Relaxed surfaces of NbRuB (Pmma)

Miller indices refer to the conventional cell with roughly a = 11.0 Å, b = 3.2 Å, c = 6.4 Å. A slab's termination, or an adsorbate's site, needn't be the most stable one. Unless it was free, the lattice is the bulk crystal's, which may come from another functional.

A (311) slab (24 B, 24 Nb and 24 Ru atoms), relaxed in r2SCAN:
72
Lattice="7.1055 0 0 -2.9176 13.81 0 0 0 22.8235" pbc="T T F"
B 1.078 3.914 7.514
Ru 2.501 5.505 7.64
B 1.036 13.014 7.734
B -0.375 8.418 7.773
Nb 5.757 0.759 7.875
Nb 4.495 7.702 7.895
Nb 0.755 10.658 7.937
Ru 1.205 1.756 8.116
Ru 6.149 3.466 8.118
Nb -0.057 6.109 8.214
B 3.411 0.794 8.279
B 4.812 5.451 8.325
Ru -1.871 10.226 8.283
Ru 3.083 11.95 8.317
Nb 3.476 3.308 8.354
B 3.063 9.756 8.365
Nb -1.241 12.92 8.352
Ru 1.688 8.112 8.713
B -0.21 2.218 9.652
Ru 1.211 3.961 9.744
B 5.31 6.671 9.817
B -0.408 11.286 9.863
Nb 3.035 5.927 10.047
Nb 1.304 12.928 10.042
Nb -0.587 8.832 10.096
Ru 6.887 0.048 10.211
Ru 4.768 1.762 10.192
Ru 3.853 8.522 10.337
Ru 1.727 10.249 10.377
Nb 2.113 1.491 10.532
Nb 5.586 4.397 10.462
Nb 4.421 11.192 10.613
B 3.342 3.642 10.731
B -0.957 12.863 10.706
Ru 0.299 6.352 10.936
B 1.737 8.063 10.884
B 5.494 0.512 11.94
Ru -0.173 2.222 11.888
B 3.89 4.932 12.092
B -1.835 9.522 12.118
Nb -0.108 11.192 12.211
Nb 5.118 7.084 12.292
Nb 1.645 4.177 12.362
Ru 2.586 12.135 12.447
Ru 3.378 0.052 12.486
Ru 2.463 6.812 12.632
Ru 0.344 8.527 12.612
Nb -2.204 13.552 12.728
Nb 4.196 2.648 12.776
Nb 3.01 9.456 12.781
B 1.921 1.903 13.006
B 4.722 11.099 12.961
Ru 6.02 4.613 13.08
B 0.336 6.356 13.171
Ru 5.543 0.462 14.11
B 2.419 3.123 14.499
Nb 3.755 5.266 14.47
B 3.82 7.78 14.544
Nb -1.551 9.465 14.472
Ru 1.231 10.435 14.506
Ru -0.92 12.159 14.541
B 1.251 12.629 14.458
Nb 0.183 2.465 14.609
Ru 1.082 5.108 14.706
Ru -1.079 6.818 14.708
Nb 2.736 0.872 14.929
Nb 1.474 7.815 14.949
Nb 3.558 11.727 14.887
B 0.5 0.156 15.05
B 3.277 9.37 15.09
Ru 4.73 3.069 15.184
B -0.952 4.661 15.309

A (311) slab with H2O added as an adsorbate (24 B, 2 H, 24 Nb, 1 O and 24 Ru atoms), relaxed in r2SCAN with the first 36 atoms held:
75
Lattice="7.1055 0 0 -2.9176 13.81 0 0 0 22.8235" pbc="T T F"
B 1.078 3.914 6.264
Ru 2.501 5.505 6.39
B -0.375 8.418 6.523
B 1.036 13.014 6.484
Nb 5.757 0.759 6.625
Nb 4.495 7.702 6.645
Nb 0.755 10.658 6.687
Ru 1.205 1.756 6.866
Ru 6.149 3.466 6.868
B 3.411 0.794 7.029
Nb -0.057 6.109 6.964
Ru -1.871 10.226 7.033
Nb 3.476 3.308 7.104
B 4.812 5.451 7.075
B 3.063 9.756 7.115
Ru 3.083 11.95 7.067
Nb -1.241 12.92 7.102
Ru 1.688 8.112 7.463
B -0.21 2.218 8.402
Ru 1.211 3.961 8.494
B 5.31 6.671 8.567
B -0.408 11.286 8.613
Nb 3.035 5.927 8.797
Nb -0.587 8.832 8.846
Nb 1.304 12.928 8.792
Ru 4.768 1.762 8.942
Ru 6.887 0.048 8.961
Ru 3.853 8.522 9.087
Ru 1.727 10.249 9.127
Nb 5.586 4.397 9.212
Nb 2.113 1.491 9.282
Nb 4.421 11.192 9.363
B 3.342 3.642 9.481
B -0.957 12.863 9.456
B 1.737 8.063 9.634
Ru 0.299 6.352 9.686
Ru -0.171 2.22 10.638
B 5.493 0.511 10.691
B 3.892 4.931 10.843
B -1.84 9.521 10.867
Nb 5.117 7.081 11.038
Nb -0.105 11.193 10.959
Nb 1.642 4.18 11.108
Ru 3.378 0.049 11.238
Ru 2.588 12.132 11.197
Ru 2.463 6.812 11.381
Ru 0.339 8.527 11.363
Nb 4.198 2.649 11.526
Nb 2.997 9.449 11.534
Nb -2.204 13.553 11.478
B 4.721 11.098 11.71
B 1.922 1.906 11.756
Ru 6.022 4.612 11.826
B 0.352 6.377 11.929
Ru 5.544 0.46 12.861
Nb 3.758 5.268 13.217
Nb -1.549 9.463 13.215
B 1.251 12.626 13.218
B 2.417 3.126 13.253
B 3.814 7.783 13.274
Ru 1.225 10.432 13.26
Ru -0.919 12.155 13.295
Nb 0.184 2.468 13.359
Ru 1.096 5.117 13.444
Ru -1.078 6.833 13.438
Nb 3.559 11.728 13.634
Nb 2.736 0.873 13.676
B 0.504 0.157 13.803
Nb 1.492 7.822 13.802
B 3.29 9.383 13.829
Ru 4.733 3.074 13.929
B -0.938 4.67 14.059
H 0.729 6.666 16.049
O 1.126 7.554 16.02
H 0.424 8.171 16.27

A (311) slab with NH3 added as an adsorbate (24 B, 3 H, 1 N, 24 Nb and 24 Ru atoms), relaxed in r2SCAN with the first 36 atoms held:
76
Lattice="7.1055 0 0 -2.9176 13.81 0 0 0 22.8235" pbc="T T F"
B 1.078 3.914 6.264
Ru 2.501 5.505 6.39
B -0.375 8.418 6.523
B 1.036 13.014 6.484
Nb 5.757 0.759 6.625
Nb 4.495 7.702 6.645
Nb 0.755 10.658 6.687
Ru 1.205 1.756 6.866
Ru 6.149 3.466 6.868
B 3.411 0.794 7.029
Nb -0.057 6.109 6.964
Ru -1.871 10.226 7.033
Nb 3.476 3.308 7.104
B 4.812 5.451 7.075
B 3.063 9.756 7.115
Ru 3.083 11.95 7.067
Nb -1.241 12.92 7.102
Ru 1.688 8.112 7.463
B -0.21 2.218 8.402
Ru 1.211 3.961 8.494
B 5.31 6.671 8.567
B -0.408 11.286 8.613
Nb 3.035 5.927 8.797
Nb -0.587 8.832 8.846
Nb 1.304 12.928 8.792
Ru 4.768 1.762 8.942
Ru 6.887 0.048 8.961
Ru 3.853 8.522 9.087
Ru 1.727 10.249 9.127
Nb 5.586 4.397 9.212
Nb 2.113 1.491 9.282
Nb 4.421 11.192 9.363
B 3.342 3.642 9.481
B -0.957 12.863 9.456
B 1.737 8.063 9.634
Ru 0.299 6.352 9.686
Ru -0.17 2.221 10.637
B 5.494 0.511 10.691
B 3.894 4.931 10.842
B -1.842 9.521 10.869
Nb 5.12 7.083 11.04
Nb -0.105 11.193 10.96
Nb 1.643 4.181 11.11
Ru 3.378 0.048 11.237
Ru 2.59 12.132 11.196
Ru 2.463 6.814 11.381
Ru 0.333 8.53 11.353
Nb 4.198 2.649 11.526
Nb 2.997 9.445 11.539
Nb -2.204 13.553 11.479
B 4.721 11.097 11.711
B 1.922 1.906 11.755
Ru 6.026 4.613 11.826
B 0.351 6.372 11.923
Ru 5.544 0.46 12.862
Nb 3.76 5.27 13.214
Nb -1.545 9.46 13.221
B 1.252 12.628 13.223
B 2.418 3.129 13.258
B 3.813 7.781 13.285
Ru 1.225 10.434 13.256
Ru -0.917 12.156 13.295
Nb 0.183 2.469 13.357
Ru 1.095 5.116 13.449
Ru -1.068 6.832 13.448
Nb 3.559 11.729 13.633
Nb 2.737 0.875 13.676
B 0.505 0.159 13.804
Nb 1.473 7.811 13.799
B 3.291 9.387 13.835
Ru 4.729 3.07 13.929
B -0.946 4.671 14.057
N 1.533 7.761 16.094
H 0.959 6.999 16.439
H 2.486 7.626 16.413
H 1.185 8.635 16.473

A (311) slab (30 B, 30 Nb and 30 Ru atoms), relaxed in r2SCAN:
90
Lattice="7.1055 0 0 -2.9176 13.81 0 0 0 25.0534" pbc="T T F"
B 1.068 3.904 7.5
Ru 2.49 5.493 7.63
B 1.028 13.009 7.723
B -0.37 8.416 7.775
Nb 5.748 0.755 7.869
Nb 4.494 7.696 7.899
Nb 0.754 10.648 7.949
Ru 1.196 1.751 8.11
Ru 6.143 3.459 8.114
Nb -0.061 6.102 8.218
B 3.4 0.789 8.253
Nb 3.475 3.303 8.346
B 4.815 5.442 8.328
Ru -1.874 10.204 8.301
Ru 3.075 11.935 8.323
Nb -1.242 12.91 8.349
B 3.06 9.744 8.37
Ru 1.696 8.102 8.731
B -0.22 2.206 9.644
Ru 1.204 3.96 9.742
B 5.316 6.669 9.812
B -0.417 11.292 9.875
Nb 3.041 5.925 10.031
Nb 1.288 12.921 10.039
Nb -0.588 8.829 10.104
Ru 6.876 0.029 10.218
Ru 4.755 1.752 10.176
Ru 3.844 8.515 10.37
Ru 1.725 10.246 10.388
Nb 2.094 1.499 10.522
Nb 5.58 4.4 10.459
Nb 4.405 11.191 10.601
B 3.342 3.645 10.724
B -0.976 12.868 10.714
Ru 0.306 6.351 10.938
B 1.729 8.07 10.896
B 5.5 0.503 11.886
Ru -0.204 2.226 11.852
B 3.905 4.928 12.08
B -1.826 9.528 12.084
Nb -0.116 11.191 12.197
Nb 1.636 4.187 12.339
Nb 5.117 7.067 12.27
Ru 2.577 12.153 12.422
Ru 3.375 0.058 12.46
Ru 2.46 6.785 12.593
Ru 0.34 8.5 12.631
Nb 4.199 2.656 12.715
Nb -2.199 13.586 12.784
Nb 3.034 9.462 12.856
B 1.93 1.914 12.973
B 4.744 11.125 12.969
Ru 6.039 4.617 13.201
B 0.336 6.34 13.167
Ru 5.529 0.492 14.115
B 1.188 12.583 14.158
B 2.493 3.198 14.33
B 3.893 7.785 14.34
Nb 3.741 5.344 14.531
Nb -1.487 9.462 14.452
Nb 0.255 2.443 14.594
Ru 1.192 10.407 14.665
Ru -0.926 12.138 14.683
Ru -1.041 6.814 14.835
Ru 1.08 5.091 14.877
Nb 3.506 11.824 14.95
Nb 2.794 0.918 15.022
Nb 1.63 7.732 15.015
B 0.519 0.174 15.242
B 3.335 9.361 15.178
Ru 4.631 2.883 15.311
B 6.055 4.637 15.409
Ru 1.222 12.551 16.323
B 1.02 1.401 16.725
Nb 2.36 3.54 16.707
Nb 4.16 7.743 16.704
Ru -0.157 8.718 16.73
B -0.142 10.909 16.683
Nb 5.897 0.741 16.836
B 2.436 6.054 16.8
Ru 4.792 10.449 16.752
Ru -0.308 3.384 16.939
Ru 4.64 5.092 16.944
Nb 2.164 10.005 17.104
Nb 0.087 6.088 17.184
Nb -1.577 12.957 17.155
B 1.889 7.644 17.33
B 3.287 12.237 17.278
Ru 3.345 1.35 17.424
B 4.767 2.939 17.553

A (001) slab (12 B, 12 Nb and 12 Ru atoms), relaxed in r2SCAN:
36
Lattice="3.1494 0 0 0 10.9079 0 0 0 28.1445" pbc="T T F"
B 0 2.727 7.665
Ru 1.575 1.354 8.281
Ru 1.575 4.1 8.281
Nb 0 6.017 9.457
Nb 0 10.345 9.457
Ru 1.575 8.181 9.675
Nb 0 2.727 10.018
B 1.575 0.869 10.547
B 1.575 4.585 10.547
B 1.575 6.339 11.21
B 1.575 10.023 11.21
Nb 0 8.181 11.776
Ru 1.575 2.727 12.197
Nb 0 0.476 12.3
Nb 0 4.978 12.3
Ru 1.575 6.817 13.599
Ru 1.575 9.545 13.599
B 0 2.727 13.774
B 0 8.181 14.37
Ru 1.575 1.363 14.545
Ru 1.575 4.091 14.545
Nb 0 5.93 15.844
Nb 0 10.432 15.844
Ru 1.575 8.181 15.948
Nb 0 2.727 16.369
B 1.575 0.885 16.934
B 1.575 4.569 16.934
B 1.575 6.323 17.598
B 1.575 10.039 17.598
Nb 0 8.181 18.127
Ru 1.575 2.727 18.47
Nb 0 0.563 18.687
Nb 0 4.891 18.687
Ru 1.575 6.808 19.863
Ru 1.575 9.553 19.863
B 0 8.181 20.479

A (201) slab (18 B, 18 Nb and 18 Ru atoms), relaxed in r2SCAN:
54
Lattice="3.1494 0 0 0 16.7707 0 0 0 26.0197" pbc="T T F"
Ru 1.575 1.094 7.53
Nb 0 15.536 7.495
Nb 0 12.592 7.621
Ru 1.575 7.555 7.758
B 1.575 5.158 8.143
Ru 1.575 10.406 8.18
Nb 0 3.478 8.259
B 0 8.824 8.437
B 1.575 14.078 8.518
B 0 0.885 8.926
Nb 0 6.275 9.386
B 1.575 12.463 9.358
Ru 1.575 16.165 9.599
B 1.575 4.474 9.785
Ru 1.575 2.094 10.045
Ru 1.575 8.569 10.206
Nb 0 14.024 10.241
Nb 0 10.746 10.292
Nb 0 3.731 11.51
Nb 0 0.524 11.703
Ru 1.575 6.018 11.661
Ru 1.575 12.415 11.802
B 1.575 10.057 12.12
Ru 1.575 15.114 12.308
Nb 0 8.297 12.396
B 1.575 2.095 12.534
B 0 13.608 12.85
B 0 5.744 13.17
B 1.575 0.486 13.486
Nb 0 11.055 13.624
Ru 1.575 4.238 13.712
B 1.575 9.295 13.9
Ru 1.575 6.937 14.218
Nb 0 2.057 14.317
Ru 1.575 13.335 14.359
Nb 0 15.621 14.51
Nb 0 8.606 15.727
Nb 0 5.328 15.778
Ru 1.575 10.783 15.814
Ru 1.575 0.487 15.974
B 1.575 14.878 16.235
Ru 1.575 3.187 16.421
Nb 0 13.077 16.634
B 1.575 6.889 16.661
B 0 1.696 17.094
B 1.575 5.274 17.502
B 0 10.528 17.583
Ru 1.575 8.946 17.84
Nb 0 15.875 17.761
B 1.575 14.194 17.877
Ru 1.575 11.797 18.261
Nb 0 6.76 18.398
Ru 1.575 1.487 18.49
Nb 0 3.816 18.524

A (100) slab (6 B, 6 Nb and 6 Ru atoms), relaxed in r2SCAN with the first 8 atoms held:
18
Lattice="3.1494 0 0 0 6.3693 0 0 0 25.2214" pbc="T T F"
Nb 0 0.914 11.018
B 0 3.498 11.018
Ru 1.575 5.074 11.018
Ru 1.575 2.722 12.377
B 1.575 0.314 12.844
Nb 0 4.95 13.266
Nb 0 1.42 14.225
B 1.575 6.055 14.647
B 1.575 6.152 7.66
Nb 0 1.33 7.881
Nb 0 4.917 8.699
B 1.575 0.335 9.305
Ru 1.575 2.718 9.643
Ru 1.575 3.679 15.062
Ru 1.575 1.257 16.413
Nb 0 5.405 16.377
B 0 2.822 16.611
Ru 1.575 3.74 17.712

A (101) slab (12 B, 12 Nb and 12 Ru atoms), relaxed in r2SCAN:
36
Lattice="3.1494 0 0 0 12.6314 0 0 0 25.2685" pbc="T T F"
Ru 1.575 0.142 7.603
B 1.575 2.575 8.073
Nb 0 4.194 8.113
B 0 7.132 8.348
Ru 1.575 8.646 8.332
Nb 0 10.873 8.441
Nb 0 1.317 9.257
Ru 1.575 6.079 9.339
B 1.575 12.088 9.753
B 1.575 10.137 10.085
Ru 1.575 3.419 10.178
Nb 0 8.25 10.507
Nb 0 11.402 11.371
Ru 1.575 1.036 11.545
B 0 2.608 11.517
Nb 0 5.314 11.569
B 1.575 7.062 11.983
Ru 1.575 9.407 12.377
Ru 1.575 3.44 12.892
B 1.575 5.784 13.286
Nb 0 7.533 13.7
Ru 1.575 11.811 13.724
B 0 10.239 13.751
Nb 0 1.444 13.897
Nb 0 4.597 14.762
Ru 1.575 9.428 15.091
B 1.575 2.71 15.183
B 1.575 0.759 15.515
Ru 1.575 6.767 15.929
Nb 0 11.53 16.012
Nb 0 1.974 16.828
Ru 1.575 4.201 16.937
B 0 5.715 16.92
Nb 0 8.653 17.156
B 1.575 10.272 17.196
Ru 1.575 0.073 17.665

A (301) slab (24 B, 24 Nb and 24 Ru atoms), relaxed in r2SCAN:
72
Lattice="3.1494 0 0 0 22.0023 0 0 0 26.8352" pbc="T T F"
Nb 0 18.117 7.546
Nb 0 0.493 7.629
Nb 0 7.441 7.643
Ru 1.575 20.405 7.838
B 1.575 8.982 8.198
B 1.575 16.546 8.231
B 0 12.758 8.269
Ru 1.575 2.501 8.537
Ru 1.575 5.386 8.548
Ru 1.575 11.396 8.735
Ru 1.575 14.181 8.748
B 0 3.924 9.125
B 1.575 0.296 9.374
B 1.575 7.625 9.377
Ru 1.575 18.302 9.699
Nb 0 9.38 9.79
Nb 0 16.042 9.915
Nb 0 20.641 9.994
Nb 0 1.64 10.536
Nb 0 6.159 10.54
Nb 0 12.885 10.631
Ru 1.575 3.965 10.925
B 1.575 14.594 11.166
B 1.575 21.957 11.23
B 0 18.278 11.256
Ru 1.575 10.85 11.65
Ru 1.575 8.1 11.691
Ru 1.575 16.924 12.029
Ru 1.575 19.66 12.044
B 1.575 13.174 12.397
B 1.575 5.837 12.462
B 0 9.478 12.455
Ru 1.575 1.796 12.818
Nb 0 14.878 12.922
Nb 0 4.178 13.12
Nb 0 21.578 13.128
Nb 0 7.132 13.715
Nb 0 11.735 13.708
Nb 0 18.435 13.913
Ru 1.575 9.514 14.018
B 0 1.833 14.38
B 1.575 5.474 14.374
B 1.575 20.139 14.438
Ru 1.575 13.653 14.792
Ru 1.575 16.389 14.807
Ru 1.575 3.211 15.144
Ru 1.575 0.46 15.185
B 1.575 11.356 15.605
B 0 15.035 15.579
B 1.575 18.719 15.669
Ru 1.575 7.346 15.91
Nb 0 20.428 16.205
Nb 0 5.151 16.295
Nb 0 9.671 16.3
Nb 0 12.672 16.841
Nb 0 17.271 16.921
Nb 0 1.93 17.045
Ru 1.575 15.011 17.136
B 1.575 3.686 17.458
B 1.575 11.014 17.461
B 0 7.386 17.71
Ru 1.575 19.132 18.087
Ru 1.575 21.917 18.1
Ru 1.575 5.924 18.287
Ru 1.575 8.809 18.298
B 1.575 2.329 18.638
B 1.575 16.767 18.605
B 0 20.554 18.566
Ru 1.575 12.908 18.997
Nb 0 3.87 19.192
Nb 0 10.818 19.206
Nb 0 15.196 19.289

A (211) slab (30 B, 30 Nb and 30 Ru atoms), relaxed in r2SCAN with the first 32 atoms held:
90
Lattice="7.1055 0 0 2.7919 12.2827 0 0 0 27.2471" pbc="T T F"
B 6.126 8.302 11.507
Nb 6.982 3.682 11.57
Ru 2.572 4.666 11.602
Nb 4.891 6.154 11.685
B 5.293 2.032 11.754
B 4.73 3.761 12.336
Nb 7.924 11.923 12.404
Ru 0.346 1.127 12.487
Nb 3.041 2.112 12.519
B 6.689 9.775 12.583
Ru 5.246 11.724 12.788
Ru 2.572 7.08 12.852
Nb 4.437 9.104 12.96
B 8.284 5.382 13.175
B 3.135 11.396 13.421
Nb 6.982 7.674 13.637
Ru 8.847 9.698 13.745
Ru 6.173 5.055 13.808
B 4.73 7.004 14.014
Nb 5.586 2.384 14.077
Ru 1.176 3.368 14.109
Nb 3.495 4.856 14.192
B 3.897 0.734 14.261
B 3.334 2.464 14.843
Nb 6.528 10.625 14.912
Nb 1.645 0.814 15.026
Ru 8.847 12.112 14.994
B 5.293 8.477 15.09
Ru 3.85 10.426 15.295
Ru 8.281 5.782 15.359
Nb 3.041 7.806 15.467
B 6.888 4.085 15.682
Nb 0.848 2.307 7.52
Nb 5.793 4.68 7.592
B 6.757 0.157 7.732
Ru 3.101 3.603 7.749
Ru 5.344 2.053 7.907
Nb 7.318 11.757 7.981
B 3.171 1.535 8.064
Ru 5.32 9.599 8.123
B 3.892 8.004 8.228
Nb 2.757 10.275 8.594
Ru 1.721 0.066 8.706
B 7.623 9.622 8.824
Ru 1.857 7.665 8.925
Nb 1.357 5.024 9.008
Ru 4.038 5.982 9.091
B 6.736 3.374 9.227
Nb 6.272 7.526 9.175
B 6.167 5.104 9.793
Nb 6.536 0.98 9.954
Ru 1.728 2.453 10.001
Nb 4.445 3.412 10
B 8.124 11.093 10.061
Ru 3.866 0.736 10.276
Ru 3.994 8.391 10.443
Nb 5.844 10.411 10.412
B 2.56 6.666 10.657
B 1.741 0.386 10.859
Nb 8.382 8.974 11.097
Ru 3.111 10.978 11.231
Ru 7.539 6.339 11.3
B 8.855 10.066 15.945
Nb 5.577 6.369 16.186
Ru 7.424 8.387 16.161
Ru 4.77 3.764 16.328
B 3.29 5.691 16.536
Nb 4.212 1.085 16.604
Ru 6.897 2.066 16.606
Nb 2.091 3.514 16.65
B 5.24 11.703 16.793
B 1.908 1.109 17.35
Ru 7.374 10.808 17.454
Nb 2.866 11.807 17.451
Nb 5.143 9.343 17.572
B 3.802 7.137 17.727
Ru 2.469 9.132 17.727
Ru 6.924 4.441 17.865
Nb 1.558 6.508 18.005
B 7.555 8.783 18.37
B 5.516 2.896 18.467
Ru 6.13 7.203 18.469
Nb 4.116 4.995 18.599
Ru 3.32 2.445 18.674
Ru 5.559 0.845 18.948
B 1.879 4.328 18.878
Nb 0.768 2.091 19.127
B 3.757 10.506 19.094
Nb 5.469 12.011 19.071
B 3.275 12.087 19.643
